Relaxed structures from a DFT study of CH4 adsorbed on bare Ir(111)

They can include metastable forms and reference structures, such as a clean host or a free molecule. Learned potentials proposed many of the starting structures, and made any amorphous part.

A slab (CH4Ir64), relaxed in r2SCAN+rVV10 with the first 32 atoms held:
69
Lattice="10.8437 0 0 -5.4218 9.3909 0 0 0 24" pbc="T T F"
Ir 0 1.565 5
Ir 2.711 1.565 5
Ir 5.422 1.565 5
Ir 8.133 1.565 5
Ir -1.355 3.913 5
Ir 1.355 3.913 5
Ir 4.066 3.913 5
Ir 6.777 3.913 5
Ir -2.711 6.261 5
Ir 0 6.261 5
Ir 2.711 6.261 5
Ir 5.422 6.261 5
Ir -4.066 8.608 5
Ir -1.355 8.608 5
Ir 1.355 8.608 5
Ir 4.066 8.608 5
Ir 1.355 0.783 7.213
Ir 4.066 0.783 7.213
Ir 6.777 0.783 7.213
Ir 9.488 0.783 7.213
Ir 0 3.13 7.213
Ir 2.711 3.13 7.213
Ir 5.422 3.13 7.213
Ir 8.133 3.13 7.213
Ir -1.355 5.478 7.213
Ir 1.355 5.478 7.213
Ir 4.066 5.478 7.213
Ir 6.777 5.478 7.213
Ir -2.711 7.826 7.213
Ir 0 7.826 7.213
Ir 2.711 7.826 7.213
Ir 5.422 7.826 7.213
Ir -1.35 2.344 9.392
Ir 1.361 2.344 9.393
Ir 4.072 2.345 9.393
Ir 6.783 2.345 9.393
Ir -2.705 4.692 9.393
Ir 0.005 4.692 9.394
Ir 2.716 4.692 9.393
Ir 5.427 4.692 9.393
Ir -4.061 7.04 9.392
Ir -1.35 7.04 9.393
Ir 1.361 7.04 9.393
Ir 4.072 7.04 9.392
Ir -5.416 9.388 9.393
Ir -2.706 9.388 9.392
Ir 0.006 9.387 9.393
Ir 2.717 9.388 9.392
Ir 0.005 1.562 11.565
Ir 2.716 1.562 11.565
Ir 5.427 1.562 11.565
Ir 8.138 1.562 11.565
Ir -1.351 3.909 11.564
Ir 1.362 3.909 11.564
Ir 4.071 3.91 11.565
Ir 6.782 3.91 11.565
Ir -2.708 6.257 11.563
Ir 0.005 6.257 11.566
Ir 2.718 6.257 11.564
Ir 5.427 6.258 11.564
Ir -4.061 8.605 11.565
Ir -1.351 8.607 11.563
Ir 1.361 8.607 11.563
Ir 4.071 8.605 11.565
H 0.013 6.018 14.384
H -1.052 7.382 14.792
H 0.713 7.6 14.802
C -0.099 6.905 15.012
H -0.067 6.605 16.058

A slab (CH4Ir64), relaxed in r2SCAN+rVV10 with the first 32 atoms held:
69
Lattice="10.8437 0 0 -5.4218 9.3909 0 0 0 24" pbc="T T F"
Ir 0 1.565 5
Ir 2.711 1.565 5
Ir 5.422 1.565 5
Ir 8.133 1.565 5
Ir -1.355 3.913 5
Ir 1.355 3.913 5
Ir 4.066 3.913 5
Ir 6.777 3.913 5
Ir -2.711 6.261 5
Ir 0 6.261 5
Ir 2.711 6.261 5
Ir 5.422 6.261 5
Ir -4.066 8.608 5
Ir -1.355 8.608 5
Ir 1.355 8.608 5
Ir 4.066 8.608 5
Ir 1.355 0.783 7.213
Ir 4.066 0.783 7.213
Ir 6.777 0.783 7.213
Ir 9.488 0.783 7.213
Ir 0 3.13 7.213
Ir 2.711 3.13 7.213
Ir 5.422 3.13 7.213
Ir 8.133 3.13 7.213
Ir -1.355 5.478 7.213
Ir 1.355 5.478 7.213
Ir 4.066 5.478 7.213
Ir 6.777 5.478 7.213
Ir -2.711 7.826 7.213
Ir 0 7.826 7.213
Ir 2.711 7.826 7.213
Ir 5.422 7.826 7.213
Ir -1.35 2.344 9.393
Ir 1.361 2.344 9.393
Ir 4.072 2.345 9.393
Ir 6.783 2.344 9.393
Ir -2.705 4.692 9.392
Ir 0.006 4.692 9.393
Ir 2.716 4.692 9.393
Ir 5.427 4.692 9.393
Ir -4.061 7.04 9.393
Ir -1.35 7.04 9.392
Ir 1.361 7.04 9.393
Ir 4.072 7.04 9.393
Ir -5.416 9.388 9.393
Ir -2.706 9.388 9.393
Ir 0.006 9.388 9.393
Ir 2.717 9.388 9.393
Ir 0.005 1.562 11.565
Ir 2.716 1.562 11.565
Ir 5.427 1.562 11.565
Ir 8.138 1.562 11.565
Ir -1.351 3.909 11.563
Ir 1.362 3.909 11.564
Ir 4.071 3.91 11.565
Ir 6.782 3.91 11.564
Ir -2.707 6.258 11.563
Ir 0.006 6.258 11.564
Ir 2.717 6.258 11.565
Ir 5.427 6.258 11.565
Ir -4.061 8.605 11.565
Ir -1.35 8.607 11.564
Ir 1.361 8.606 11.565
Ir 4.072 8.605 11.564
H -0.17 6.168 14.531
H -1.038 4.624 14.682
H -1.942 6.156 14.684
C -1.02 5.667 14.998
H -0.922 5.722 16.081

A slab (CH4Ir64), relaxed in rev-vdW-DF2 with the first 32 atoms held:
69
Lattice="10.9141 0 0 -5.4571 9.4519 0 0 0 24.156" pbc="T T F"
Ir 0 1.575 5.033
Ir 2.729 1.575 5.033
Ir 5.457 1.575 5.033
Ir 8.186 1.575 5.033
Ir -1.364 3.938 5.033
Ir 1.364 3.938 5.033
Ir 4.092 3.938 5.033
Ir 6.821 3.938 5.033
Ir -2.729 6.302 5.033
Ir 0 6.302 5.033
Ir 2.729 6.302 5.033
Ir 5.457 6.302 5.033
Ir -4.092 8.664 5.033
Ir -1.364 8.664 5.033
Ir 1.364 8.664 5.033
Ir 4.092 8.664 5.033
Ir 1.364 0.788 7.26
Ir 4.092 0.788 7.26
Ir 6.821 0.788 7.26
Ir 9.55 0.788 7.26
Ir 0 3.15 7.26
Ir 2.729 3.15 7.26
Ir 5.457 3.15 7.26
Ir 8.186 3.15 7.26
Ir -1.364 5.514 7.26
Ir 1.364 5.514 7.26
Ir 4.092 5.514 7.26
Ir 6.821 5.514 7.26
Ir -2.729 7.877 7.26
Ir 0 7.877 7.26
Ir 2.729 7.877 7.26
Ir 5.457 7.877 7.26
Ir -1.36 2.36 9.454
Ir 1.369 2.36 9.454
Ir 4.098 2.36 9.454
Ir 6.826 2.36 9.454
Ir -2.724 4.723 9.454
Ir 0.005 4.723 9.454
Ir 2.733 4.723 9.453
Ir 5.462 4.723 9.454
Ir -4.088 7.086 9.454
Ir -1.36 7.086 9.454
Ir 1.369 7.086 9.453
Ir 4.098 7.087 9.453
Ir -5.452 9.449 9.454
Ir -2.724 9.45 9.453
Ir 0.005 9.449 9.453
Ir 2.733 9.45 9.453
Ir 0.004 1.573 11.64
Ir 2.732 1.573 11.64
Ir 5.461 1.573 11.64
Ir 8.189 1.573 11.64
Ir -1.361 3.936 11.64
Ir 1.368 3.936 11.64
Ir 4.096 3.936 11.64
Ir 6.825 3.936 11.64
Ir -2.725 6.299 11.64
Ir 0.003 6.299 11.639
Ir 2.733 6.299 11.639
Ir 5.461 6.299 11.64
Ir -4.089 8.662 11.64
Ir -1.361 8.663 11.639
Ir 1.368 8.663 11.639
Ir 4.096 8.662 11.64
H -0.012 6.379 14.688
H 1.751 6.333 15.005
H 0.885 7.902 14.982
C 0.81 6.841 15.253
H 0.611 6.747 16.328

A slab (CH4Ir64), relaxed in vdW-DF2 with the first 32 atoms held:
69
Lattice="11.2731 0 0 -5.6365 9.7628 0 0 0 24.9504" pbc="T T F"
Ir 0 1.627 5.198
Ir 2.818 1.627 5.198
Ir 5.637 1.627 5.198
Ir 8.455 1.627 5.198
Ir -1.409 4.068 5.198
Ir 1.409 4.068 5.198
Ir 4.227 4.068 5.198
Ir 7.045 4.068 5.198
Ir -2.818 6.509 5.198
Ir 0 6.509 5.198
Ir 2.818 6.509 5.198
Ir 5.637 6.509 5.198
Ir -4.227 8.949 5.198
Ir -1.409 8.949 5.198
Ir 1.409 8.949 5.198
Ir 4.227 8.949 5.198
Ir 1.409 0.814 7.499
Ir 4.227 0.814 7.499
Ir 7.045 0.814 7.499
Ir 9.864 0.814 7.499
Ir 0 3.254 7.499
Ir 2.818 3.254 7.499
Ir 5.637 3.254 7.499
Ir 8.455 3.254 7.499
Ir -1.409 5.695 7.499
Ir 1.409 5.695 7.499
Ir 4.227 5.695 7.499
Ir 7.045 5.695 7.499
Ir -2.818 8.136 7.499
Ir 0 8.136 7.499
Ir 2.818 8.136 7.499
Ir 5.637 8.136 7.499
Ir 0.002 -0.001 9.76
Ir 2.819 -0.001 9.76
Ir 5.638 -0.001 9.76
Ir 8.456 -0.001 9.76
Ir -1.408 2.44 9.76
Ir 1.41 2.439 9.76
Ir 4.229 2.44 9.76
Ir 7.047 2.44 9.76
Ir -2.817 4.881 9.76
Ir 0.001 4.88 9.76
Ir 2.82 4.88 9.76
Ir 5.638 4.88 9.76
Ir -4.226 7.321 9.76
Ir -1.408 7.322 9.76
Ir 1.41 7.321 9.759
Ir 4.229 7.322 9.76
Ir 0.002 1.626 12.022
Ir 2.821 1.626 12.022
Ir 5.639 1.626 12.022
Ir 8.457 1.626 12.022
Ir -1.407 4.067 12.022
Ir 1.411 4.067 12.022
Ir 4.229 4.066 12.022
Ir 7.048 4.067 12.022
Ir -2.816 6.508 12.022
Ir 0.001 6.507 12.021
Ir 2.822 6.506 12.02
Ir 5.639 6.508 12.022
Ir -4.225 8.948 12.022
Ir -1.407 8.948 12.022
Ir 1.411 8.95 12.021
Ir 4.229 8.948 12.022
H 0.643 6.821 15.437
H 2.422 6.82 15.398
H 1.533 8.361 15.419
C 1.54 7.334 15.784
H 1.565 7.333 16.873
